Relaxed surfaces of Sb2Sr7Sn23O32 (P1)

Miller indices refer to the conventional cell with roughly a = 7.6 Å, b = 9.6 Å, c = 23.8 Å, alpha = 51.8°, beta = 90.0°, gamma = 113.0°. A slab's termination, or an adsorbate's site, needn't be the most stable one. Unless it was free, the lattice is the bulk crystal's, which may come from another functional.

A (1-10) slab (64 O, 4 Sb, 46 Sn and 14 Sr atoms), relaxed in r2SCAN with the first 44 atoms held:
128
Lattice="9.75 0 0 4.7761 18.7957 0 0 0 28.4019" pbc="T T F"
O 9.029 15.555 12.55
Sb 5.193 5.615 12.608
O 7.886 1.396 12.667
O 3.374 8.916 12.657
O 7.319 13.157 12.71
O 9.896 3.683 12.816
O 11.223 6.208 12.82
O 5.717 10.669 12.838
O 11.186 17.577 12.835
Sr 1.079 1.332 12.996
Sr 11.936 15.142 12.985
O 2.867 3.518 13.112
O 6.016 7.834 13.053
Sn 11.239 8.24 13.13
Sr 8.253 10.564 13.134
Sn 5.331 12.681 13.07
O 10.123 13.077 13.139
Sn 9.116 17.541 13.052
O 14.129 17.896 13.107
Sn 7.872 3.438 13.25
Sn 8.55 14.156 14.035
Sn 4.792 9.252 14.078
Sn 12.413 18.708 14.081
Sn 1.412 4.684 14.151
Sn 4.257 2.425 14.288
Sn 7.604 6.992 14.286
Sn 11.45 11.869 14.293
Sn 5.51 16.509 14.251
O 13.464 15.717 14.888
O 2.553 1.458 14.999
O 7.927 8.918 15.082
O 9.781 11.24 15.335
O 11.612 13.562 15.528
O 4.182 3.862 15.706
O 6.155 6.672 15.685
O 5.55 17.948 15.725
Sn 9.627 9.33 16.201
Sn 3.718 14.14 16.223
Sn 9.537 2.105 16.261
Sn 7.317 18.783 16.435
Sn 5.938 4.74 16.487
Sn 3.052 6.96 16.549
Sn 6.891 11.649 16.492
Sb 10.717 16.343 16.552
Sn 4.662 9.429 8.046
Sn 7.627 0.069 8.124
Sn 1.297 4.742 8.107
Sn 8.601 14.16 8.202
O 4.77 11.244 8.894
O 10.619 18.347 8.858
O 9.35 4.235 9.046
O 10.846 6.502 9.021
O 6.823 13.721 9.025
O 2.951 9.158 9.064
O 7.454 1.782 9.175
O 8.51 15.958 9.16
Sn 6.403 4.511 9.655
Sn 6.496 11.839 9.815
Sn 2.779 7.274 9.944
Sn 9.613 9.398 9.941
Sn 3.727 14.114 9.87
Sn 10.328 16.601 9.876
Sb 7.551 18.791 9.934
Sn 9.161 2.501 10.095
Sn 2.955 3.701 11.034
O 6.506 6.167 11.015
O 10.991 8.231 11.039
Sn 6.28 8.279 10.981
Sr 3.154 10.734 10.985
O 5.089 12.882 10.997
Sn 10.052 12.922 11.014
Sn 13.91 17.602 11.025
O 6.276 17.776 11.037
O 9.078 17.979 10.968
Sr 5.94 1.296 11.097
O 5.018 3.698 11.051
O 7.761 3.698 11.097
Sr 9.391 5.956 11.114
Sr 6.927 15.211 11.064
O 2.98 1.527 11.15
O 12.079 13.239 11.15
O 10.227 10.91 11.286
O 4.251 15.579 11.334
O 8.261 8.59 11.365
Sn 9.384 5.851 17.401
O 8.255 10.334 17.514
Sr 10.071 12.779 17.516
O 12.348 15.497 17.469
O 1.353 1.329 17.551
O 9.645 3.73 17.587
O 4.391 5.77 17.627
Sr 6.202 8.235 17.593
Sn 3.447 10.579 17.614
Sr 13.666 17.739 17.567
O 8.28 1.31 17.701
Sr 2.67 3.623 17.664
O 5.521 10.764 17.742
Sn 7.336 15.174 17.658
O 9.5 15.334 17.708
O 11.007 17.853 17.715
Sn 6.166 1.503 17.78
O 1.626 6.182 17.907
O 3.549 8.507 17.901
O 7.457 13.065 17.956
Sb 8.353 3.32 19.224
O 11.681 13.269 19.27
O 8.892 5.403 19.384
Sr 11.35 8.156 19.422
O 10.48 10.596 19.367
O 5.461 17.755 19.351
O 4.29 3.719 19.491
O 6.254 6.643 19.474
O 8.816 8.215 19.464
Sr 9.33 17.602 19.522
Sn 8.469 10.235 19.618
Sr 5.547 12.504 19.556
O 4.586 14.763 19.648
O 7.515 15.7 19.621
O 5.92 0.978 19.729
O 3.595 10.944 19.664
Sn 12.304 15.153 19.662
O 3.201 0.787 19.815
Sn 1.159 0.942 19.787
Sn 4.385 5.786 19.751
Sn 11.724 11.722 20.643
Sn 7.907 6.719 20.661
Sn 5.822 16.205 20.679
Sn 4.553 2.1 20.813

A (2-10) slab (96 O, 6 Sb, 69 Sn and 21 Sr atoms), relaxed in r2SCAN with the first 64 atoms held:
192
Lattice="17.7199 0 0 1.842 17.6686 0 0 0 25.247" pbc="T T F"
Sn 8.712 2.156 11.535
Sn 4.836 6.282 11.608
Sn 18.55 10.591 11.623
Sn 9.68 10.709 11.565
Sn 14.669 15.172 11.571
Sn 10.909 15.827 11.582
Sn 13.554 6.205 11.668
Sn 0.973 6.656 11.686
Sn 9.984 7.074 11.718
Sn 5.725 11.097 11.66
Sn 14.597 11.258 11.691
O 18.237 12.629 11.709
O 11.166 13.789 11.707
Sn 5.758 14.87 11.707
Sn 17.454 1.545 11.808
O 10.752 1.674 11.767
Sn 5.02 2.397 11.821
Sn 13.901 2.451 11.753
O 16.681 7.033 11.82
O 4.38 8.301 11.849
O 2.917 2.669 11.941
Sb 1.99 15.545 11.883
O 8.919 16.213 11.924
O 14.7 9.21 12.016
O 14.643 17.19 12.01
O 4.879 0.347 12.166
O 16.672 15.038 12.192
O 9.081 4.019 12.276
O 0.714 4.684 12.301
O 12.613 11.298 12.253
O 6.695 6.486 12.372
O 7.703 11.038 12.371
O 2.701 10.708 12.48
O 13.755 4.341 12.566
O 9.926 8.974 12.645
O 5.662 12.975 12.624
O 3.817 15.407 12.589
O 11.803 6.62 12.674
O 19.288 17.264 12.735
O 15.698 2.062 12.789
Sn 11.373 0.396 13.281
Sn 15.987 8.292 13.346
Sn 17.274 13.437 13.349
Sr 2.679 0.103 13.404
Sr 11.219 4.1 13.442
O 10.043 11.759 13.419
Sb 7.914 12.882 13.384
Sn 11.857 12.886 13.396
Sn 2.094 3.713 13.522
Sr 16.165 4.619 13.467
Sn 7.616 4.935 13.473
O 9.117 6.465 13.523
O 14.499 6.809 13.515
Sn 3.553 9.134 13.537
Sr 12.367 9.104 13.539
O 19.153 14.549 13.544
O 6.401 15.665 13.544
Sn 8.01 17.068 13.518
O 12.928 1.867 13.561
O 0.81 2.01 13.598
O 5.288 10.365 13.605
Sr 16.761 17.23 13.603
Sr 7.299 8.514 13.669
Sr 3.335 12.726 13.712
Sn 10.21 11.346 7.114
Sn 1.647 15.044 7.305
Sn 14.157 6.54 7.425
Sn 8.824 1.972 7.706
Sn 10.095 7.196 7.683
Sn 4.774 2.257 7.803
Sn 4.985 6.079 7.791
Sn 14.91 11.327 7.847
Sn 14.57 15.119 7.787
Sn 10.942 15.958 7.842
Sn 18.494 10.496 7.927
Sn 6.027 11.213 7.909
Sb 1.091 6.778 7.986
Sn 17.776 1.725 8.108
O 10.657 5.342 8.086
O 11.908 10.865 8.053
O 13.971 8.351 8.249
O 10.136 12.988 8.246
Sn 13.688 2.499 8.347
O 8.234 7.276 8.32
O 4.062 11.355 8.291
Sn 5.773 15.126 8.251
O 17.741 15.655 8.267
O 13.701 0.487 8.42
O 17.713 3.689 8.362
O 15.895 6.311 8.441
O 1.585 13.353 8.391
O 7.753 15.161 8.429
O 6.801 2.148 8.525
O 2.967 6.775 8.543
O 5.928 9.301 8.459
O 1.99 1.78 8.631
O 11.706 2.493 8.645
O 5.853 17.099 8.56
O 4.625 4.191 8.664
O 14.705 13.226 8.665
O 9.074 0.204 8.761
O 18.349 8.511 8.767
O 12.768 15.478 8.761
O 16.741 11.025 8.891
Sn 12.453 9.312 9.29
Sb 7.027 4.091 9.377
Sr 3.702 9 9.549
Sn 16.969 17.129 9.493
O 9.12 3.065 9.553
Sn 16.484 4.733 9.63
Sn 3.081 12.562 9.608
Sr 12.264 13.003 9.612
Sn 8.702 13.729 9.575
Sr 11.454 0.249 9.738
Sn 10.961 4.171 9.682
O 0.621 5.867 9.729
O 5.548 6.865 9.679
Sn 7.19 8.233 9.727
O 14.013 10.7 9.722
Sr 17.103 13.497 9.679
O 10.107 15.338 9.683
O 15.445 15.701 9.683
O 4.431 1.713 9.847
Sr 2.41 3.933 9.84
Sr 15.97 8.529 9.812
O 1.815 10.862 9.758
Sr 8.234 17.365 9.776
Sn 2.823 0.384 9.912
Sn 8.636 1.81 15.372
Sn 13.573 6.227 15.359
Sn 9.854 6.877 15.445
Sn 9.497 10.916 15.37
Sn 5.579 15.013 15.434
Sn 14.348 14.98 15.368
Sn 17.593 1.691 15.518
Sn 13.574 2.369 15.542
O 10.14 4.837 15.537
Sn 14.757 11.181 15.457
O 17.091 3.69 15.55
O 11.553 10.532 15.589
Sn 5.87 11.201 15.638
Sn 1.792 15.344 15.599
Sn 10.613 15.668 15.585
O 4.879 16.941 15.592
Sn 4.633 2.086 15.738
Sn 18.388 10.288 15.705
O 3.82 11.494 15.721
O 17.465 15.693 15.656
O 13.708 0.324 15.802
Sb 0.688 6.61 15.812
O 7.852 7.184 15.824
O 13.482 8.246 15.773
Sn 5.631 5.57 16.055
O 5.814 9.2 16.072
O 11.607 2.305 16.2
O 15.454 6.176 16.228
O 14.54 13.094 16.19
O 1.491 13.383 16.241
O 6.7 1.993 16.29
O 9.81 12.709 16.306
O 12.525 15.232 16.323
O 10.769 17.659 16.341
O 2.517 6.476 16.402
O 7.352 15.26 16.391
O 1.689 1.901 16.504
O 16.553 10.955 16.523
O 17.972 8.375 16.562
O 4.649 3.77 16.963
Sr 3.579 8.527 16.973
Sr 12.162 12.79 16.962
Sr 16.856 13.417 16.979
Sr 13.165 17.595 16.958
Sr 15.64 8.565 17.15
Sn 12.217 9.261 17.107
O 8.972 2.788 17.213
O 13.834 10.571 17.243
O 15.141 15.62 17.218
Sn 16.71 16.945 17.18
Sn 10.731 3.912 17.266
Sr 2.316 4.177 17.31
Sn 16.172 4.499 17.259
Sn 2.492 0.118 17.407
O 4.384 0.913 17.409
O 1.801 10.561 17.387
Sn 2.905 12.283 17.416
Sr 8.344 17.327 17.379
O 17.924 5.59 17.452
Sn 7.053 8.209 17.465
Sn 8.426 13.791 17.504
O 9.865 15.269 17.473
O 5.421 6.933 17.608
Sb 6.981 3.493 17.714

A (010) slab (64 O, 4 Sb, 46 Sn and 14 Sr atoms), relaxed in r2SCAN with the first 41 atoms held:
128
Lattice="7.6719 0 0 -0.0426 23.7547 0 0 0 28.8331" pbc="T T F"
O 2.74 23.666 11.883
O 2.807 14.856 11.972
O 6.661 2.814 12.784
O 6.755 6.244 12.908
O 6.554 17.779 12.955
O 6.37 20.736 13.031
O 6.856 12.054 13.053
O 6.123 23.706 13.123
Sn 0.196 4.476 13.229
O 6.24 9.14 13.43
Sn 0.255 10.315 13.442
O 6.089 14.941 13.414
O 4.054 19.069 13.446
O 3.988 1.974 13.453
O 4.106 7.314 13.548
Sr 3.961 10.138 13.542
Sn 0.059 16.189 13.546
Sr 4.073 22.201 13.497
Sn -0.021 22.343 13.473
O 4.153 12.806 13.653
Sr 4.016 16.326 13.672
Sn 5.963 1.673 14.323
Sb 3.972 4.233 14.288
Sn 6.03 7.333 14.447
Sn 5.97 19.217 14.372
Sn 2.162 1.433 14.475
Sn 6.037 13.215 14.546
Sn 2.297 7.15 14.608
Sn 2.237 19.248 14.602
Sn 2.393 13.175 14.812
O 3.228 23.734 15.423
O 3.268 20.729 15.599
O 2.999 3.001 15.704
O 3.205 8.848 15.668
O 3.397 14.735 15.745
O 3.167 17.729 15.674
O 3.253 5.805 15.92
O 3.358 11.732 16.096
Sn 6.039 22.218 16.729
Sn 2.338 22.281 16.675
Sn 2.388 16.224 16.85
Sn 6.334 7.248 7.696
Sb 0.668 9.376 7.742
Sn 5.573 1.459 8.458
Sn 5.8 19.144 8.641
Sn 5.429 13.235 8.684
O 6.654 9.034 8.94
O 6.799 0.047 9.234
O 6.816 2.841 9.232
O 7.015 6.075 9.164
O 6.648 14.767 9.309
O 6.755 11.983 9.538
O 6.958 20.542 9.451
O 7.005 17.759 9.633
Sn 2.077 4.455 10.022
Sn 6.071 4.519 10.166
Sn 2.213 10.244 10.317
Sn 6.069 22.222 10.306
Sn 6.012 10.3 10.44
Sn 2.173 16.118 10.415
Sn 2.157 22.34 10.389
Sb 6.182 16.229 10.509
Sr 0.169 1.473 11.105
O 0.258 4.559 11.147
Sr 0.341 7.32 11.078
O 2.283 2.723 11.182
Sn 3.914 1.572 11.348
O 2.456 6.06 11.327
O 0.273 10.057 11.296
Sr 0.303 13.215 11.267
O 0.241 22.388 11.342
Sn 4.062 7.278 11.395
O 0.246 15.816 11.414
Sn 3.883 19.215 11.369
Sr 0.305 19.407 11.465
O 2.398 11.922 11.587
Sn 3.977 13.219 11.593
O 2.397 17.789 11.556
O 2.724 8.893 11.749
O 2.547 20.714 11.659
Sn 6.059 4.363 16.751
Sb 2.463 10.178 16.923
Sn 6.071 16.209 16.916
Sn 6.042 10.241 16.954
Sn 2.281 4.371 17.178
Sr 4.425 1.376 17.679
O 4.164 22.497 17.664
Sr 4.487 7.278 17.778
Sr 4.136 19.301 17.838
O 6.513 0.068 17.904
O 4.212 4.224 17.936
O 4.193 16.059 17.935
Sn 0.141 19.411 17.917
Sn 0.408 1.351 17.96
O 6.617 2.905 17.99
O 6.523 5.882 18.044
O 4.093 9.854 18.029
Sr 4.379 13.407 17.971
O 6.198 20.638 17.999
Sn 0.399 7.273 18.081
Sn 0.29 13.201 18.124
O 6.468 17.76 18.128
O 6.682 8.838 18.346
O 6.365 11.781 18.25
O 6.668 14.797 18.357
O 2.847 20.801 19.351
O 3.134 0.51 19.514
O 2.846 17.879 19.613
O 3.452 6.464 19.738
O 3.277 12.131 19.694
Sr 0.364 16.625 19.768
Sn 4.124 22.418 19.831
O 0.427 1.745 19.948
Sr 0.03 4.214 19.913
O 2.383 15.001 19.922
O 0.381 19.067 19.914
Sn 4.21 4.564 20.105
O 0.528 6.777 20.052
Sr 7.548 10.368 20.115
O 0.472 12.731 20.119
Sn 4.026 16.306 20.072
O 2.445 3.612 20.162
O 2.118 9.321 20.17
Sn 3.936 10.277 20.18
Sn 2.15 19.54 20.824
Sn 2.18 1.6 20.993
Sn 2.173 7.373 21.113
Sn 2.199 13.284 21.088

A (010) slab (64 O, 4 Sb, 46 Sn and 14 Sr atoms), relaxed in r2SCAN with the first 41 atoms held:
128
Lattice="7.6719 0 0 -0.0426 23.7547 0 0 0 28.8331" pbc="T T F"
O 2.74 23.666 11.883
O 2.807 14.856 11.972
O 6.661 2.814 12.784
O 6.755 6.244 12.908
O 6.554 17.779 12.955
O 6.37 20.736 13.031
O 6.856 12.054 13.053
O 6.123 23.706 13.123
Sn 0.196 4.476 13.229
O 6.24 9.14 13.43
Sn 0.255 10.315 13.442
O 6.089 14.941 13.414
O 4.054 19.069 13.446
O 3.988 1.974 13.453
O 4.106 7.314 13.548
Sr 3.961 10.138 13.542
Sn 0.059 16.189 13.546
Sr 4.073 22.201 13.497
Sn -0.021 22.343 13.473
O 4.153 12.806 13.653
Sr 4.016 16.326 13.672
Sn 5.963 1.673 14.323
Sb 3.972 4.233 14.288
Sn 6.03 7.333 14.447
Sn 5.97 19.217 14.372
Sn 2.162 1.433 14.475
Sn 6.037 13.215 14.546
Sn 2.297 7.15 14.608
Sn 2.237 19.248 14.602
Sn 2.393 13.175 14.812
O 3.228 23.734 15.423
O 3.268 20.729 15.599
O 2.999 3.001 15.704
O 3.205 8.848 15.668
O 3.397 14.735 15.745
O 3.167 17.729 15.674
O 3.253 5.805 15.92
O 3.358 11.732 16.096
Sn 6.039 22.218 16.729
Sn 2.338 22.281 16.675
Sn 2.388 16.224 16.85
Sn 6.232 7.24 7.732
Sb 0.616 9.303 7.715
Sn 5.57 1.449 8.454
Sn 5.8 19.141 8.641
Sn 5.437 13.231 8.68
O 6.66 8.99 9.003
O 6.797 0.039 9.232
O 6.808 2.831 9.234
O 6.986 6.048 9.155
O 6.654 14.764 9.309
O 6.764 11.978 9.531
O 6.958 20.539 9.452
O 7.005 17.756 9.633
Sn 2.071 4.456 10.028
Sn 6.057 4.504 10.172
Sn 2.206 10.252 10.311
Sn 6.068 22.218 10.307
Sn 2.174 16.117 10.416
Sn 2.157 22.339 10.39
Sn 6.015 10.309 10.457
Sb 6.183 16.225 10.508
Sr 0.166 1.47 11.103
O 0.25 4.553 11.148
Sr 0.316 7.318 11.054
O 2.279 2.723 11.19
Sn 3.911 1.573 11.345
O 2.439 6.064 11.333
O 0.272 10.058 11.303
Sr 0.307 13.214 11.267
O 0.241 22.388 11.343
Sn 4.048 7.281 11.391
O 0.247 15.816 11.415
Sn 3.882 19.214 11.369
Sr 0.305 19.404 11.465
O 2.397 11.92 11.603
Sn 3.975 13.215 11.593
O 2.397 17.789 11.557
O 2.725 8.9 11.746
O 2.547 20.714 11.661
Sn 6.039 4.365 16.75
Sb 2.46 10.18 16.919
Sn 6.069 16.21 16.916
Sn 6.037 10.244 16.952
Sn 2.276 4.372 17.177
Sr 4.422 1.373 17.677
O 4.163 22.498 17.665
Sr 4.482 7.286 17.777
Sr 4.136 19.299 17.838
O 6.513 0.07 17.902
O 4.206 4.219 17.939
O 4.192 16.06 17.936
Sn 0.14 19.412 17.918
Sn 0.407 1.352 17.954
O 6.616 2.908 17.98
O 6.516 5.882 18.036
O 4.088 9.857 18.029
Sr 4.377 13.408 17.971
O 6.197 20.639 18.001
Sn 0.394 7.275 18.075
Sn 0.288 13.203 18.124
O 6.467 17.761 18.128
O 6.363 11.781 18.25
O 6.676 8.838 18.344
O 6.666 14.798 18.358
O 2.846 20.802 19.351
O 3.129 0.511 19.512
O 2.846 17.88 19.614
O 3.446 6.464 19.735
O 3.273 12.132 19.695
Sr 0.362 16.625 19.768
Sn 4.12 22.419 19.831
O 0.422 1.749 19.942
Sr 0.026 4.216 19.907
O 2.38 15.002 19.923
O 0.38 19.068 19.915
O 0.522 6.776 20.045
Sn 4.204 4.566 20.107
Sr 7.542 10.37 20.112
O 0.469 12.732 20.12
Sn 4.024 16.306 20.074
O 2.439 3.614 20.162
O 2.111 9.321 20.168
Sn 3.93 10.278 20.18
Sn 2.15 19.54 20.824
Sn 2.172 1.601 20.99
Sn 2.165 7.373 21.109
Sn 2.196 13.284 21.089
